Relaxed surfaces of MgZnSe2 (Pmn21)

Miller indices refer to the conventional cell with roughly a = 4.1 Å, b = 8.3 Å, c = 5.9 Å. A slab's termination, or an adsorbate's site, needn't be the most stable one. Unless it was free, the lattice is the bulk crystal's, which may come from another functional.

A (010) slab (4 Mg, 8 Se and 4 Zn atoms), relaxed in r2SCAN+rVV10:
16
Lattice="4.0797 0 0 0 5.7825 0 0 0 28.8093" pbc="T T F"
Se 0 4.277 7.016
Zn 2.04 3.227 7.68
Mg 0 5.71 9.125
Se 2.04 1.438 9.268
Se 0 4.357 11.343
Mg 2.04 2.829 11.429
Zn 0 5.682 13.397
Se 2.04 1.289 13.473
Se 0 4.18 15.336
Zn 2.04 2.791 15.412
Mg 0 5.721 17.38
Se 2.04 1.465 17.466
Se 0 4.329 19.541
Mg 2.04 2.819 19.684
Zn 0 0.336 21.13
Se 2.04 1.386 21.793

A (100) slab (6 Mg, 12 Se and 6 Zn atoms), relaxed in r2SCAN+rVV10:
24
Lattice="5.7825 0 0 0 8.203 0 0 0 24.5191" pbc="T T F"
Se 4.386 1.102 6.932
Se 4.224 5.038 7.053
Mg 5.492 7.144 7.54
Zn 5.432 3.093 7.682
Mg 2.969 1.078 9.043
Zn 2.973 5.09 9.128
Se 1.591 7.125 9.209
Se 1.456 3.146 9.266
Se 4.461 1.075 11.159
Se 4.331 5.071 11.215
Zn 0.043 3.117 11.295
Mg 0.092 7.136 11.296
Mg 2.983 1.067 13.224
Zn 2.934 5.086 13.225
Se 1.44 3.132 13.304
Se 1.57 7.128 13.36
Se 4.482 1.078 15.311
Se 4.347 5.057 15.254
Zn 0.081 3.113 15.391
Mg 0.078 7.125 15.476
Zn 2.541 5.11 16.837
Mg 2.601 1.059 16.979
Se 1.333 3.165 17.466
Se 1.495 7.101 17.587

A (122) slab (10 Mg, 20 Se and 10 Zn atoms), relaxed in r2SCAN+rVV10 with the first 8 atoms held:
40
Lattice="10.0006 0 0 -3.3435 9.4629 0 0 0 22.6704" pbc="T T F"
Se -0.885 5.009 11.25
Zn -0.016 2.722 11.349
Se 2.451 2.759 11.317
Zn 6.649 4.999 11.299
Mg 3.326 7.354 11.314
Mg 3.334 0.348 11.367
Se 5.876 0.323 11.421
Se 5.868 7.32 11.363
Se 6.003 0.291 7.084
Se 2.633 2.83 7.094
Se -0.92 5.217 7.118
Se 5.786 7.39 7.093
Mg 3.581 0.572 7.579
Mg 0.222 3.063 7.668
Zn 3.517 7.646 7.737
Zn 6.801 5.365 7.777
Mg 6.683 1.466 9.244
Zn 3.275 3.838 9.208
Se 2.397 6.149 9.243
Zn -0.085 6.172 9.187
Mg 6.649 8.518 9.216
Se 5.747 3.866 9.317
Se -0.801 8.521 9.3
Se 9.226 1.496 9.358
Se 9.12 1.534 13.329
Se 5.779 3.813 13.277
Zn 3.311 3.817 13.387
Se 2.505 6.142 13.4
Zn 6.641 1.519 13.453
Mg -0.039 6.14 13.451
Se -0.819 8.592 13.46
Mg 6.628 8.57 13.525
Zn 3.589 0.714 14.905
Zn 0.239 2.981 14.877
Mg 6.807 5.246 15.088
Mg 3.474 7.734 15.096
Se 5.863 0.55 15.546
Se 2.543 2.771 15.452
Se -0.761 4.993 15.604
Se 5.869 7.475 15.687
